Relaxed surfaces of HfMn (Fd-3m)

Miller indices refer to the conventional cell with roughly a = 11.6 Å. A slab's termination, or an adsorbate's site, needn't be the most stable one. Unless it was free, the lattice is the bulk crystal's, which may come from another functional.

A (100) slab (24 Hf and 24 Mn atoms, net moment 0.2 μB), relaxed in r2SCAN with the first 24 atoms held:
48
Lattice="8.3921 0 0 0 8.4403 0 0 0 26.3568" pbc="T T F"
Mn 4.032 0.719 6.282
Mn 4.032 3.502 6.282
Hf 4.138 6.33 6.604
Hf 1.587 4.743 7.309
Hf 6.618 4.76 7.283
Hf 1.587 7.918 7.309
Hf 6.618 7.9 7.283
Hf 8.3 2.11 7.938
Mn 2.658 2.11 8.093
Mn 5.485 2.11 8.218
Mn 4.147 4.223 8.703
Mn 4.147 8.438 8.703
Mn 2.788 6.33 9.227
Mn 5.559 6.33 9.171
Hf 8.306 6.33 9.468
Hf 1.601 0.502 10.141
Hf 1.601 3.718 10.141
Hf 6.733 0.46 10.155
Hf 6.733 3.76 10.155
Hf 4.147 2.11 10.83
Mn 4.195 4.965 11.111
Mn 4.195 7.695 11.111
Mn 2.074 6.33 11.656
Mn 6.27 6.33 11.656
Mn 8.349 4.959 12.204
Mn 8.349 7.702 12.204
Hf 0 2.11 12.497
Hf 2.552 0.487 13.149
Hf 2.552 3.733 13.149
Hf 5.814 0.445 13.157
Hf 5.814 3.775 13.157
Hf 4.21 6.33 13.858
Mn 1.346 6.33 14.114
Mn 6.974 6.33 14.164
Mn 0.011 4.226 14.642
Mn 0.011 8.434 14.642
Mn 7.082 2.11 15.1
Mn 1.495 2.11 15.191
Hf 4.211 2.11 15.325
Hf 2.545 4.692 16.034
Hf 2.545 7.968 16.034
Hf 5.872 4.772 16.075
Hf 5.872 7.889 16.075
Hf 8.372 6.33 16.747
Mn 0.092 0.73 17.097
Mn 0.092 3.49 17.097
Mn 6.099 2.11 17.485
Mn 2.615 2.11 17.623

A (100) slab with C added as an adsorbate (1 C, 24 Hf and 24 Mn atoms, net moment 0.8 μB), relaxed in r2SCAN with the first 24 atoms held:
49
Lattice="8.3921 0 0 0 8.4403 0 0 0 26.3568" pbc="T T F"
Mn 4.032 0.719 6.282
Mn 4.032 3.502 6.282
Hf 4.138 6.33 6.604
Hf 1.587 4.743 7.309
Hf 6.618 4.76 7.283
Hf 1.587 7.918 7.309
Hf 6.618 7.9 7.283
Hf 8.3 2.11 7.938
Mn 2.658 2.11 8.093
Mn 5.485 2.11 8.218
Mn 4.147 4.223 8.703
Mn 4.147 8.438 8.703
Mn 2.788 6.33 9.227
Mn 5.559 6.33 9.171
Hf 8.306 6.33 9.468
Hf 1.601 0.502 10.141
Hf 1.601 3.718 10.141
Hf 6.733 0.46 10.155
Hf 6.733 3.76 10.155
Hf 4.147 2.11 10.83
Mn 4.195 4.965 11.111
Mn 4.195 7.695 11.111
Mn 2.074 6.33 11.656
Mn 6.27 6.33 11.656
Mn 8.351 4.96 12.202
Mn 8.351 7.7 12.202
Hf 0.009 2.11 12.502
Hf 5.819 0.444 13.149
Hf 5.819 3.776 13.149
Hf 2.552 0.483 13.163
Hf 2.552 3.737 13.163
Hf 4.206 6.33 13.858
Mn 1.301 6.33 14.111
Mn 6.995 6.33 14.161
Mn 0.007 0.004 14.644
Mn 0.007 4.216 14.644
Mn 7.073 2.11 15.109
Mn 1.46 2.11 15.174
Hf 4.188 2.11 15.317
Hf 2.586 4.756 16.098
Hf 5.798 4.789 16.088
Hf 2.586 7.904 16.098
Hf 5.798 7.872 16.088
C 4.159 6.33 16.245
Hf 8.387 6.33 16.7
Mn 0.072 0.714 17.107
Mn 0.072 3.506 17.107
Mn 6.067 2.11 17.476
Mn 2.573 2.11 17.624

A (100) slab (24 Hf and 24 Mn atoms, net moment 0.2 μB), relaxed in r2SCAN with the first 24 atoms held:
48
Lattice="8.3921 0 0 0 8.4403 0 0 0 26.3568" pbc="T T F"
Mn 2.601 2.11 6.224
Mn 6.095 2.11 6.362
Mn 0.081 0.727 6.759
Mn 0.081 3.493 6.759
Hf 8.359 6.33 7.105
Hf 2.539 4.697 7.819
Hf 5.86 4.772 7.788
Hf 5.86 7.889 7.788
Hf 2.539 7.963 7.819
Hf 4.206 2.11 8.518
Mn 1.483 2.11 8.655
Mn 7.073 2.11 8.758
Mn 0.001 4.226 9.216
Mn 0.001 8.434 9.216
Mn 1.325 6.33 9.731
Mn 6.958 6.33 9.699
Hf 4.228 6.33 10.033
Hf 2.547 0.502 10.686
Hf 5.806 0.46 10.7
Hf 2.547 3.718 10.686
Hf 5.806 3.76 10.7
Hf 0.001 2.11 11.375
Mn 8.345 4.965 11.656
Mn 8.345 7.695 11.656
Mn 2.063 6.33 12.195
Mn 6.27 6.33 12.204
Mn 4.19 4.959 12.748
Mn 4.19 7.701 12.748
Hf 4.139 2.11 13.023
Hf 1.585 0.502 13.722
Hf 6.737 0.464 13.705
Hf 1.585 3.718 13.722
Hf 6.737 3.757 13.705
Hf 8.3 6.33 14.389
Mn 2.782 6.33 14.628
Mn 5.555 6.33 14.689
Mn 4.14 4.222 15.153
Mn 4.14 8.439 15.153
Mn 5.48 2.11 15.64
Mn 2.65 2.11 15.771
Hf 8.292 2.11 15.931
Hf 1.583 4.745 16.551
Hf 6.616 4.761 16.574
Hf 1.583 7.915 16.551
Hf 6.616 7.9 16.574
Hf 4.134 6.33 17.252
Mn 4.028 0.717 17.577
Mn 4.028 3.503 17.577
